Relaxed structures from a DFT study of interstitial H near the interface of SiO2 on the polar faces of GaN

They can include metastable forms and reference structures, such as a clean host or a free molecule. Learned potentials proposed many of the starting structures, and made any amorphous part.

A periodic cell (Ga79H7N75O73Si33, net moment 1 μB), relaxed in r2SCAN:
267
Lattice="11.4786 0 0 -0.4415 11.4701 0 0.483 -0.349 25.1699" pbc="T T T"
N 8.433 7.234 0.502
N 2.303 8.839 0.474
N 9.369 4.206 0.688
N 6.241 4.872 0.743
N 3.228 5.747 0.72
N 0.11 6.488 0.717
N 5.4 7.991 0.764
N 10.698 9.569 0.831
N 7.696 10.41 0.796
N 1.881 0.457 0.858
N 10.321 1.216 0.897
N 7.182 1.927 0.864
N 1.002 3.479 0.853
N 4.08 2.723 0.955
N 4.535 11.11 1.057
Ga 7.998 5.452 1.26
Ga 1.87 7.06 1.283
Ga 10.238 7.742 1.251
Ga 7.183 8.589 1.327
Ga 4.043 9.285 1.282
Ga 1.021 10.082 1.33
Ga 6.781 0.14 1.412
Ga 8.967 2.449 1.41
Ga 2.753 4.018 1.434
Ga 11.11 4.749 1.364
Ga 5.001 6.187 1.396
Ga 3.634 0.939 1.461
Ga 0.562 1.71 1.504
Ga 5.86 3.18 1.52
Ga 9.445 10.911 1.466
N 10.236 7.782 3.246
N 11.132 4.73 3.323
N 8.043 5.507 3.255
N 4.976 6.254 3.337
N 1.882 7.05 3.266
N 7.18 8.558 3.284
N 4.071 9.307 3.287
N 1.007 10.077 3.298
N 6.748 0.135 3.375
N 3.643 0.915 3.413
N 0.569 1.686 3.427
N 8.931 2.449 3.372
N 5.849 3.193 3.437
N 2.754 3.989 3.372
N 9.401 10.857 3.401
Ga 0.102 6.529 3.913
Ga 8.492 7.272 3.939
Ga 5.41 8.049 3.947
Ga 10.722 9.55 3.948
Ga 1.876 0.379 4.006
Ga 10.268 1.181 4.02
Ga 7.179 1.916 4.024
Ga 4.068 2.706 4.039
Ga 0.986 3.482 4.004
Ga 9.359 4.248 3.962
Ga 6.306 4.998 3.991
Ga 3.202 5.778 3.966
Ga 2.322 8.817 3.964
Ga 7.631 10.326 3.991
Ga 4.53 11.085 3.984
N 0.983 3.468 5.937
N 9.356 4.248 5.917
N 6.292 5.004 5.94
N 3.214 5.768 5.912
N 0.11 6.527 5.888
N 8.489 7.282 5.907
N 5.416 8.052 5.918
N 2.33 8.832 5.922
N 10.729 9.563 5.907
N 7.623 10.328 5.944
N 4.532 11.095 5.948
N 1.873 0.384 5.952
N 10.268 1.169 5.971
N 7.159 1.923 5.96
N 4.064 2.705 5.982
Ga 11.131 4.736 6.54
Ga 1.89 7.04 6.524
Ga 10.253 7.796 6.547
Ga 6.742 0.134 6.587
Ga 3.636 0.898 6.576
Ga 0.573 1.68 6.583
Ga 8.925 2.458 6.55
Ga 5.847 3.222 6.58
Ga 2.732 4.002 6.579
Ga 8.041 5.514 6.602
Ga 4.971 6.273 6.589
Ga 7.176 8.551 6.59
Ga 4.099 9.313 6.592
Ga 0.994 10.082 6.6
Ga 9.401 10.826 6.561
N 6.751 0.139 8.545
N 3.629 0.902 8.528
N 0.59 1.671 8.539
N 8.907 2.455 8.478
N 5.831 3.229 8.524
N 2.702 4.012 8.517
N 11.126 4.716 8.485
N 1.916 7.046 8.45
N 10.247 7.801 8.503
N 9.42 10.813 8.512
N 8.02 5.511 8.568
N 4.975 6.272 8.554
N 7.184 8.558 8.556
N 4.114 9.315 8.568
N 1 10.092 8.575
Ga 10.253 1.175 9.036
Ga 0.144 6.522 9.012
Ga 4.035 2.73 9.083
Ga 9.358 4.222 9.143
Ga 4.532 11.131 9.148
Ga 1.892 0.399 9.247
Ga 7.152 1.948 9.152
Ga 0.96 3.461 9.204
Ga 3.2 5.774 9.198
Ga 8.498 7.285 9.217
Ga 5.446 8.027 9.228
Ga 2.321 8.795 9.163
Ga 10.731 9.544 9.227
Ga 7.66 10.342 9.19
Ga 6.252 4.986 9.257
N 10.217 1.186 10.912
N 0.211 6.525 10.876
N 3.971 2.764 10.967
N 7.112 1.958 11.101
N 9.343 4.208 11.082
N 3.212 5.768 11.122
N 2.359 8.8 11.113
N 7.726 10.368 11.139
N 4.522 11.152 11.133
N 0.886 3.432 11.227
N 8.494 7.273 11.197
N 1.914 0.41 11.302
N 6.204 4.957 11.269
N 5.471 8.051 11.253
N 10.777 9.489 11.27
Ga 4.113 9.341 11.508
Ga 11.092 4.846 11.615
Ga 6.786 0.162 11.725
Ga 0.418 1.576 11.727
Ga 8.908 2.42 11.686
Ga 5.706 3.122 11.744
Ga 10.337 7.596 11.687
Ga 9.524 10.911 11.701
Ga 3.733 1.051 11.759
Ga 2.703 4.002 11.816
Ga 8.004 5.45 11.787
Ga 1.877 7 11.804
Ga 7.256 8.621 11.915
Ga 1.083 10.039 11.937
Ga 4.901 6.264 11.98
O 10.621 6.049 13.063
O 10.958 0.342 13.204
O 4.868 2.053 13.222
H 2.707 3.948 13.341
H 1.653 6.932 13.311
O 6.641 -0.144 13.47
O 8.933 2.003 13.452
O 8.178 5.3 13.576
O 7.376 8.946 13.712
O 1.461 9.795 13.686
O 4.794 6.327 13.808
Si 9.82 0.941 14.273
Si 9.601 5.584 14.253
Si 7.063 10.372 14.432
Si 4.954 2.45 14.821
O 3.197 8.095 14.847
O 8.501 11.125 14.758
O 6.052 3.666 14.86
Si 2.405 9.504 14.944
O 10.15 4.259 14.969
O 3.551 10.666 14.966
Si 3.929 6.679 15.129
O 9.623 6.841 15.274
O 3.508 2.939 15.351
O 2.806 5.509 15.384
O 10.578 1.692 15.489
O 0.981 3.514 15.72
O 6.099 10.274 15.749
O 5.437 1.232 15.754
Si 10.891 3.219 15.954
Si 2.492 4.034 15.978
O 7.347 5.896 16.017
Si 4.728 11.116 15.998
Si 6.765 4.363 16.143
O 1.585 9.516 16.324
Si 8.512 6.98 16.427
O 4.774 6.833 16.545
O 8.205 8.564 16.639
O 7.903 3.358 16.686
O 10.551 9.857 16.846
O 5.608 4.481 17.28
O 10.338 3.378 17.486
Si 0.533 9.559 17.52
Si 9.064 9.674 17.47
O 4.184 10.867 17.497
O 2.627 4.077 17.569
O 8.193 11.025 17.65
Si 5.256 5.967 17.852
O 9.1 6.501 17.857
Si 8.799 3.249 18.04
O 0.532 8.129 18.308
O 0.956 10.762 18.541
O 6.586 6.468 18.678
O 8.524 1.864 18.804
O 4.055 5.836 18.92
Si 4.891 -0.181 19.043
Si 8.04 0.336 18.955
Si 2.769 4.842 18.969
O 9.393 9.218 18.998
O 6.46 0.186 19.096
O 8.337 4.403 19.091
Si 8.117 6.012 19.054
O 1.464 5.761 19.256
O 4.071 1.175 19.387
Si 0.981 7.265 19.611
O 2.996 3.659 20.031
O 4.011 9.997 19.956
Si 1.232 -0.128 20.055
O 1.672 1.415 20.257
O 2.238 8.03 20.272
Si 9.467 10.131 20.343
O 8.21 11.144 20.312
Si 3.162 2.092 20.382
O 8.57 6.674 20.446
O 10.732 11.12 20.472
O 11.208 7.111 20.65
Si 2.864 9.367 20.928
O 1.708 10.487 21.071
Si 9.753 7.384 21.294
H 6.581 9.25 21.3
O 9.514 8.982 21.467
O 3.86 2.124 21.838
O 5.519 0.134 21.941
O 3.297 8.958 22.445
Ga 6.182 10.245 22.39
Si 4.921 1.333 22.788
O 9.618 6.765 22.811
O 7.807 -0.315 23.519
O 4.97 4.543 23.481
O 11.052 4.627 23.523
O 1.213 7.601 23.477
O 6.033 2.202 23.598
O 9.855 2.241 23.606
O 8.348 4.401 23.619
O 2.358 5.013 23.576
O 6.923 6.688 23.649
O 1.246 1.161 23.728
O 4.25 6.97 23.824
Si 2.367 8.663 23.776
O 8.337 8.68 23.805
O 3.902 0.676 23.947
Ga 0.795 5.883 23.926
Si 8.499 7.097 23.931
O 5.563 9.202 23.853
O 1.625 10.118 23.909
O 9.954 10.682 23.866
Si 9.795 3.783 24.03
Ga 6.599 3.958 23.958
Ga 10.953 0.915 24.089
Si 3.803 5.406 24.088
Si 5.693 7.664 24.168
Si 8.448 10.224 24.189
Si 2.397 0.188 24.255
H 7.591 1.535 25.008
H 1.507 3.074 24.999
H 11.145 9.345 24.984
H 4.658 2.344 25.107

A periodic cell (Ga79H7N75O73Si33, charge +1), relaxed in r2SCAN:
267
Lattice="11.4786 0 0 -0.4415 11.4701 0 0.483 -0.349 25.1699" pbc="T T T"
N 2.312 8.864 0.419
N 8.46 7.229 0.495
N 4.616 11.13 0.637
N 9.386 4.201 0.677
N 6.254 4.896 0.724
N 3.235 5.75 0.698
N 0.123 6.494 0.698
N 5.415 8.037 0.663
N 1.918 0.476 0.824
N 1.02 3.485 0.837
N 10.719 9.579 0.82
N 7.736 10.382 0.837
N 10.336 1.205 0.893
N 7.21 1.941 0.893
N 4.113 2.727 0.93
Ga 4.073 9.348 1.237
Ga 8.023 5.451 1.26
Ga 1.883 7.07 1.26
Ga 10.261 7.75 1.251
Ga 7.207 8.57 1.325
Ga 1.037 10.101 1.32
Ga 6.793 0.138 1.431
Ga 3.727 0.901 1.379
Ga 8.996 2.451 1.433
Ga 2.773 4.013 1.428
Ga 11.127 4.754 1.358
Ga 5.006 6.221 1.363
Ga 0.584 1.72 1.497
Ga 5.885 3.202 1.516
Ga 9.473 10.908 1.5
N 8.064 5.507 3.243
N 1.904 7.057 3.236
N 10.256 7.787 3.235
N 4.096 9.329 3.218
N 3.687 0.902 3.333
N 11.153 4.733 3.309
N 4.994 6.27 3.298
N 7.195 8.551 3.271
N 1.03 10.083 3.273
N 6.762 0.133 3.362
N 0.595 1.687 3.411
N 8.961 2.449 3.38
N 5.873 3.202 3.424
N 2.776 3.988 3.355
N 9.426 10.859 3.415
Ga 3.223 5.782 3.945
Ga 0.124 6.532 3.903
Ga 8.512 7.271 3.935
Ga 5.422 8.059 3.927
Ga 2.351 8.823 3.934
Ga 10.749 9.55 3.949
Ga 1.917 0.387 3.975
Ga 10.298 1.183 4.029
Ga 7.201 1.92 4.018
Ga 4.091 2.695 4.009
Ga 1.008 3.486 3.995
Ga 9.382 4.252 3.963
Ga 6.322 5.009 3.978
Ga 7.648 10.323 3.984
Ga 4.55 11.088 3.974
N 1.9 0.386 5.92
N 7.179 1.923 5.946
N 1.003 3.467 5.923
N 9.376 4.25 5.909
N 6.309 5.007 5.921
N 3.234 5.768 5.887
N 0.132 6.526 5.87
N 8.509 7.281 5.894
N 5.431 8.055 5.892
N 2.355 8.832 5.889
N 10.753 9.561 5.897
N 7.642 10.327 5.93
N 4.55 11.094 5.927
N 10.292 1.169 5.969
N 4.083 2.699 5.951
Ga 8.945 2.458 6.545
Ga 11.153 4.736 6.533
Ga 1.911 7.041 6.506
Ga 10.275 7.794 6.538
Ga 6.762 0.134 6.576
Ga 3.656 0.898 6.564
Ga 0.6 1.678 6.573
Ga 5.863 3.223 6.564
Ga 2.755 4 6.56
Ga 8.058 5.513 6.594
Ga 4.989 6.276 6.574
Ga 7.193 8.55 6.576
Ga 4.117 9.313 6.577
Ga 1.02 10.083 6.58
Ga 9.422 10.824 6.553
N 1.932 7.042 8.431
N 6.768 0.137 8.528
N 3.647 0.901 8.511
N 0.61 1.668 8.526
N 8.925 2.451 8.469
N 5.848 3.227 8.507
N 2.723 4.009 8.498
N 11.144 4.713 8.475
N 4.993 6.271 8.535
N 10.266 7.795 8.488
N 7.201 8.555 8.537
N 4.131 9.313 8.547
N 9.438 10.81 8.498
N 8.036 5.506 8.556
N 1.02 10.089 8.553
Ga 10.272 1.172 9.025
Ga 0.163 6.519 9.005
Ga 7.167 1.946 9.14
Ga 4.053 2.727 9.073
Ga 9.376 4.218 9.136
Ga 2.339 8.791 9.145
Ga 4.549 11.129 9.131
Ga 1.911 0.394 9.233
Ga 0.98 3.46 9.191
Ga 6.267 4.983 9.246
Ga 3.218 5.771 9.182
Ga 8.516 7.28 9.202
Ga 5.464 8.024 9.211
Ga 10.749 9.54 9.21
Ga 7.678 10.339 9.174
N 10.234 1.181 10.903
N 0.226 6.518 10.87
N 3.988 2.755 10.956
N 7.125 1.951 11.089
N 9.358 4.2 11.074
N 3.228 5.762 11.104
N 2.376 8.793 11.093
N 7.74 10.364 11.121
N 4.535 11.148 11.111
N 0.904 3.429 11.214
N 8.511 7.263 11.179
N 5.487 8.046 11.231
N 10.789 9.482 11.244
N 1.929 0.402 11.291
N 6.215 4.953 11.26
Ga 4.13 9.337 11.485
Ga 11.107 4.839 11.61
Ga 6.799 0.154 11.708
Ga 3.748 1.042 11.748
Ga 0.437 1.573 11.705
Ga 8.921 2.412 11.678
Ga 5.72 3.114 11.733
Ga 10.351 7.591 11.674
Ga 9.538 10.902 11.688
Ga 2.721 3.998 11.802
Ga 8.018 5.444 11.774
Ga 1.896 6.994 11.791
Ga 7.274 8.612 11.888
Ga 1.092 10.026 11.911
Ga 4.912 6.266 11.967
O 10.631 6.035 13.063
O 10.939 0.304 13.202
O 4.872 2.024 13.218
H 2.737 3.939 13.327
H 1.687 6.92 13.3
O 6.63 -0.181 13.448
O 8.923 1.978 13.44
O 8.178 5.292 13.565
O 7.413 8.927 13.683
O 1.445 9.738 13.656
O 4.78 6.388 13.794
Si 9.6 5.572 14.246
Si 9.807 0.915 14.265
Si 7.064 10.34 14.405
Si 4.947 2.399 14.822
O 8.474 11.117 14.778
O 6.046 3.612 14.887
Si 2.352 9.479 14.943
O 10.133 4.247 14.98
O 3.122 8.06 14.959
O 3.521 10.622 14.954
Si 3.92 6.663 15.134
O 2.823 5.463 15.348
O 9.608 6.829 15.271
O 3.5 2.884 15.356
O 10.568 1.67 15.478
O 0.974 3.488 15.699
O 6.079 10.201 15.705
O 5.413 1.168 15.761
Si 10.883 3.195 15.943
Si 2.487 4 15.947
O 7.358 5.825 16.037
Si 4.72 11.045 15.96
Si 6.767 4.298 16.17
O 1.485 9.599 16.292
Si 8.502 6.939 16.43
O 4.786 6.78 16.545
O 8.145 8.514 16.647
O 7.895 3.28 16.714
O 10.435 9.903 16.849
O 5.616 4.43 17.314
O 10.346 3.339 17.485
O 2.615 4.082 17.541
Si 0.432 9.611 17.482
Si 8.955 9.658 17.473
O 4.217 10.745 17.488
O 8.018 10.968 17.679
Si 5.27 5.927 17.858
O 9.108 6.476 17.86
Si 8.815 3.201 18.054
O 0.467 8.181 18.271
O 0.859 10.802 18.521
O 6.597 6.426 18.698
O 8.559 1.816 18.84
Si 2.733 4.881 18.919
O 4.058 5.817 18.922
Si 4.819 -0.101 18.957
Si 7.953 0.333 18.985
O 9.314 9.206 18.997
O 3.902 1.225 19.132
O 8.356 4.364 19.097
Si 8.136 5.973 19.058
O 6.35 0.354 19.158
O 1.449 5.831 19.184
Si 0.968 7.328 19.552
Si 1.101 -0.12 20.035
O 2.865 3.69 20
O 2.274 8.105 20.149
O 3.993 10.248 20.149
Si 3.062 2.114 20.208
O 1.595 1.409 20.256
Si 9.359 10.116 20.342
O 8.047 11.059 20.334
O 10.595 11.158 20.44
O 8.612 6.629 20.451
O 11.244 7.184 20.648
Si 2.775 9.415 20.927
O 1.557 10.463 21.051
Si 9.772 7.388 21.287
O 9.459 8.973 21.466
O 3.968 2.066 21.562
H 4.788 10.956 21.557
O 5.572 0.058 22.282
O 3.217 8.997 22.439
Si 4.84 1.498 22.752
O 9.67 6.788 22.818
O 5.677 8.987 23.381
O 6.048 2.212 23.516
O 4.917 4.434 23.495
O 11.059 4.599 23.504
O 2.338 5.02 23.549
O 1.157 7.62 23.466
O 9.809 2.225 23.599
O 8.364 4.39 23.591
O 6.981 6.586 23.629
O 1.178 1.205 23.711
O 7.809 -0.226 23.79
O 3.78 0.849 23.835
O 4.29 6.901 23.754
Si 2.284 8.697 23.774
O 8.293 8.669 23.817
O 9.937 10.671 23.805
Ga 0.772 5.884 23.913
Si 8.535 7.085 23.93
O 1.587 10.175 23.875
Ga 5.656 10.682 23.922
Si 9.8 3.768 24.022
Ga 6.616 4.021 23.956
Ga 10.902 0.909 24.095
Si 3.785 5.377 24.075
Si 5.735 7.573 24.066
Si 2.326 0.244 24.242
Si 8.477 10.195 24.242
H 7.682 1.544 25.038
H 1.51 3.085 24.984
H 11.15 9.355 24.974
H 4.681 2.403 25.086

A periodic cell (Ga79H7N75O73Si33, charge +1), relaxed in r2SCAN:
267
Lattice="11.4786 0 0 -0.4415 11.4701 0 0.483 -0.349 25.1699" pbc="T T T"
N 2.291 8.891 0.426
N 8.438 7.178 0.488
N 4.569 11.139 0.607
N 9.384 4.217 0.745
N 3.208 5.764 0.713
N 0.116 6.519 0.721
N 5.4 8.024 0.678
N 1.869 0.507 0.824
N 0.995 3.501 0.847
N 6.249 4.894 0.754
N 10.693 9.59 0.8
N 7.699 10.325 0.818
N 10.28 1.215 0.881
N 7.187 1.938 0.9
N 4.097 2.747 0.968
Ga 4.057 9.37 1.23
Ga 1.874 7.105 1.28
Ga 10.24 7.762 1.251
Ga 7.189 8.522 1.321
Ga 1.014 10.13 1.308
Ga 6.74 0.121 1.388
Ga 3.692 0.909 1.367
Ga 2.749 4.022 1.444
Ga 11.136 4.781 1.395
Ga 8.007 5.444 1.351
Ga 4.977 6.222 1.383
Ga 0.536 1.733 1.492
Ga 8.96 2.45 1.463
Ga 5.863 3.19 1.538
Ga 9.44 10.907 1.481
N 10.233 7.792 3.234
N 4.081 9.331 3.216
N 6.741 0.129 3.336
N 3.663 0.905 3.332
N 11.137 4.745 3.334
N 8.044 5.505 3.294
N 4.975 6.266 3.312
N 1.887 7.068 3.251
N 7.179 8.54 3.266
N 1.006 10.091 3.265
N 0.563 1.695 3.408
N 8.938 2.453 3.398
N 5.855 3.203 3.441
N 2.753 3.995 3.369
N 9.4 10.861 3.397
Ga 0.108 6.546 3.917
Ga 5.402 8.061 3.93
Ga 2.333 8.838 3.935
Ga 10.728 9.558 3.944
Ga 1.893 0.394 3.969
Ga 10.275 1.18 4.032
Ga 7.177 1.909 4.021
Ga 4.067 2.694 4.013
Ga 0.988 3.487 4.007
Ga 9.37 4.25 3.99
Ga 6.294 5.005 4.007
Ga 3.201 5.787 3.958
Ga 8.497 7.279 3.957
Ga 7.623 10.322 3.972
Ga 4.53 11.093 3.966
N 1.882 0.389 5.916
N 7.163 1.919 5.948
N 0.986 3.468 5.931
N 9.362 4.25 5.927
N 6.291 5.007 5.94
N 3.218 5.771 5.896
N 0.115 6.532 5.879
N 8.495 7.284 5.907
N 5.415 8.056 5.893
N 2.339 8.839 5.889
N 10.736 9.565 5.892
N 7.625 10.326 5.92
N 4.535 11.097 5.921
N 10.275 1.167 5.97
N 4.066 2.7 5.955
Ga 8.928 2.454 6.55
Ga 11.14 4.739 6.543
Ga 1.896 7.048 6.511
Ga 10.261 7.8 6.546
Ga 6.745 0.131 6.576
Ga 3.64 0.898 6.562
Ga 0.584 1.678 6.576
Ga 5.846 3.219 6.57
Ga 2.739 4.001 6.566
Ga 8.043 5.514 6.606
Ga 4.971 6.279 6.584
Ga 7.176 8.553 6.58
Ga 4.102 9.317 6.577
Ga 1.003 10.088 6.58
Ga 9.403 10.823 6.553
N 1.922 7.046 8.433
N 6.757 0.134 8.527
N 3.635 0.899 8.508
N 0.598 1.666 8.526
N 8.913 2.45 8.471
N 5.837 3.225 8.51
N 2.71 4.01 8.501
N 11.134 4.714 8.48
N 4.98 6.272 8.541
N 10.255 7.797 8.493
N 7.189 8.555 8.539
N 4.12 9.314 8.545
N 9.426 10.808 8.497
N 8.024 5.506 8.563
N 1.008 10.091 8.552
Ga 10.261 1.17 9.025
Ga 0.153 6.521 9.007
Ga 7.157 1.943 9.142
Ga 4.041 2.726 9.071
Ga 9.365 4.216 9.138
Ga 2.328 8.794 9.147
Ga 4.537 11.129 9.133
Ga 1.9 0.394 9.235
Ga 0.969 3.457 9.194
Ga 6.255 4.982 9.248
Ga 3.205 5.772 9.185
Ga 8.504 7.282 9.207
Ga 5.452 8.027 9.215
Ga 10.74 9.541 9.214
Ga 7.666 10.338 9.177
N 10.227 1.178 10.9
N 0.221 6.518 10.869
N 3.979 2.755 10.952
N 7.12 1.949 11.087
N 9.351 4.198 11.073
N 3.219 5.762 11.105
N 2.369 8.795 11.093
N 7.734 10.36 11.122
N 4.53 11.146 11.112
N 0.896 3.424 11.213
N 8.504 7.262 11.181
N 5.479 8.048 11.232
N 10.785 9.48 11.249
N 1.923 0.401 11.288
N 6.207 4.952 11.258
Ga 4.122 9.338 11.491
Ga 11.102 4.836 11.605
Ga 6.793 0.153 11.711
Ga 3.743 1.042 11.747
Ga 0.428 1.567 11.71
Ga 8.916 2.409 11.676
Ga 5.713 3.113 11.727
Ga 10.345 7.589 11.675
Ga 9.532 10.9 11.685
Ga 2.713 3.995 11.798
Ga 8.01 5.442 11.771
Ga 1.888 6.996 11.793
Ga 7.266 8.61 11.892
Ga 1.089 10.029 11.918
Ga 4.905 6.265 11.963
O 10.631 6.028 13.056
O 10.957 0.31 13.189
O 4.879 2.011 13.197
H 2.731 3.933 13.321
H 1.677 6.934 13.301
O 6.644 -0.186 13.449
O 8.928 1.968 13.437
O 8.178 5.287 13.56
O 7.412 8.917 13.687
O 1.471 9.757 13.66
O 4.784 6.391 13.787
Si 9.603 5.559 14.237
Si 9.819 0.908 14.256
Si 7.077 10.335 14.407
Si 4.959 2.395 14.799
O 6.054 3.613 14.849
O 8.5 11.099 14.759
Si 2.385 9.496 14.944
O 3.568 10.622 14.938
O 10.133 4.227 14.96
O 3.128 8.06 14.958
Si 3.917 6.659 15.124
O 3.506 2.877 15.313
O 2.817 5.459 15.315
O 9.624 6.811 15.267
O 10.58 1.656 15.47
O 5.442 1.181 15.74
O 0.979 3.48 15.667
O 6.111 10.216 15.719
Si 10.893 3.183 15.925
Si 2.494 3.991 15.91
O 7.373 5.803 16.026
Si 4.747 11.06 15.967
Si 6.778 4.275 16.143
O 1.534 9.639 16.3
Si 8.518 6.911 16.424
O 4.782 6.753 16.536
O 7.901 3.246 16.68
O 8.178 8.484 16.662
O 10.484 9.859 16.85
O 5.626 4.4 17.285
O 10.351 3.327 17.465
O 2.639 4.062 17.497
Si 0.488 9.624 17.496
Si 9.01 9.616 17.479
O 4.23 10.788 17.479
O 8.082 10.923 17.691
Si 5.264 5.889 17.84
O 9.12 6.429 17.851
Si 8.819 3.156 18.021
O 0.561 8.198 18.287
O 0.858 10.83 18.535
O 6.596 6.39 18.674
O 8.588 1.775 18.814
Si 2.735 4.833 18.89
O 4.066 5.765 18.913
Si 4.858 -0.18 19.003
Si 7.987 0.29 18.984
Si 8.124 5.912 19.02
O 9.385 9.161 19.009
O 6.399 0.283 19.149
O 8.339 4.308 19.068
O 1.454 5.795 19.134
O 3.95 1.143 19.257
Si 1.033 7.296 19.545
O 2.826 3.635 19.952
O 4.024 10.052 20.006
Si 1.178 -0.164 20.083
O 2.316 7.995 20.235
Si 3.111 2.09 20.282
Si 9.412 10.085 20.339
O 8.122 11.041 20.337
O 1.646 1.36 20.364
O 8.606 6.546 20.425
O 10.679 11.056 20.532
O 11.257 7.144 20.599
Si 2.881 9.348 20.926
O 1.649 10.385 21.036
Si 9.792 7.283 21.219
O 9.415 8.88 21.452
O 4.018 2.238 21.616
O 5.332 0.079 22.369
O 3.269 8.941 22.462
Si 4.843 1.543 22.794
O 9.684 6.734 22.759
H 8.805 8.755 22.768
O 5.803 8.991 23.413
O 6.099 2.307 23.534
O 4.899 4.501 23.502
O 2.325 5.091 23.537
O 1.104 7.717 23.501
O 9.685 2.346 23.64
O 11.107 4.634 23.573
O 6.922 6.58 23.6
O 1.065 1.227 23.722
O 8.457 8.615 23.714
O 7.755 -0.238 23.816
O 8.457 4.752 23.769
O 4.265 6.951 23.798
Si 2.294 8.754 23.767
O 1.678 10.266 23.836
Ga 5.557 10.721 23.805
O 9.852 10.717 23.776
O 3.662 1.156 23.92
Ga 0.792 5.969 23.941
Si 8.535 6.616 23.91
Ga 6.564 4.064 24.014
Ga 10.788 0.964 24.081
Si 9.846 3.856 24.127
Si 3.763 5.425 24.09
Si 5.723 7.59 24.085
Si 2.294 0.35 24.235
Si 8.417 10.19 24.261
H 7.642 1.565 25.044
H 1.486 3.113 24.993
H 11.131 9.347 24.952
H 4.629 2.415 25.123
